Relaxed crystal structures

MgCdPN3 (Pna21), relaxed in r2SCAN:
{"group": "Pna2_1", "cell": {"a": 5.763, "b": 9.906, "c": 4.953}, "sites": [["Mg", "4a", 0.3396, 0.1601, 0.985], ["Cd", "4a", 0.3336, 0.8341, 0.9838], ["P", "4a", 0.1552, -0.0054, 0.4877], ["N", "4a", 0.2953, 0.1275, 0.3943], ["N", "4a", 0.2958, 0.8543, 0.4397], ["N", "4a", 0.1045, 0.0107, 0.828]]}

Ca2CdO3 (C2/m), relaxed in r2SCAN:
{"group": "C2/m", "cell": {"a": 5.844, "b": 10.122, "c": 5.802, "beta": 109.61}, "sites": [["Cd", "4g", 0, 0.1663, 0], ["Ca", "2b", 0, 0.5, 0], ["Ca", "2c", 0, 0, 0.5], ["Ca", "4h", 0, 0.6685, 0.5], ["O", "4i", 0.2528, 0, 0.2532], ["O", "8j", 0.25, 0.3342, 0.2527]]}

Ca2CdO3 (Fddd), relaxed in r2SCAN:
{"group": "Fddd", "origin": 2, "cell": {"a": 6.717, "b": 9.516, "c": 20.236}, "sites": [["Cd", "16g", 0.125, 0.125, 0.7079], ["Ca", "16g", 0.125, 0.125, 0.0405], ["Ca", "16g", 0.125, 0.125, 0.8734], ["O", "16e", 0.8781, 0.125, 0.125], ["O", "32h", 0.6233, 0.3762, 0.0421]]}

CdBe2S3 (Cmc21), relaxed in r2SCAN:
{"group": "Cmc2_1", "cell": {"a": 11.012, "b": 6.36, "c": 5.948}, "sites": [["Be", "8b", 0.173, 0.3412, 0], ["Cd", "4a", 0, 0.1784, 0.4936], ["S", "8b", 0.1922, 0.3557, 0.3573], ["S", "4a", 0, 0.2157, 0.9189]]}

Ca2CdO3 (C2/c), relaxed in r2SCAN:
{"group": "C2/c", "cell": {"a": 5.811, "b": 10.099, "c": 5.842, "beta": 109.37}, "sites": [["Cd", "4e", 0, 0.0818, 0.25], ["Ca", "4e", 0, 0.4164, 0.25], ["Ca", "4e", 0, 0.7524, 0.25], ["O", "4d", 0.25, 0.25, 0.5], ["O", "8f", 0.2474, 0.5842, 0.4993]]}

Ca2CdO3 (Cmcm), relaxed in r2SCAN:
{"group": "Cmcm", "cell": {"a": 11.843, "b": 6.797, "c": 4.759}, "sites": [["Ca", "8g", 0.1642, 0.1714, 0.25], ["Cd", "4c", 0, 0.6677, 0.25], ["O", "4c", 0, 0.34, 0.25], ["O", "8g", 0.1658, 0.8338, 0.25]]}
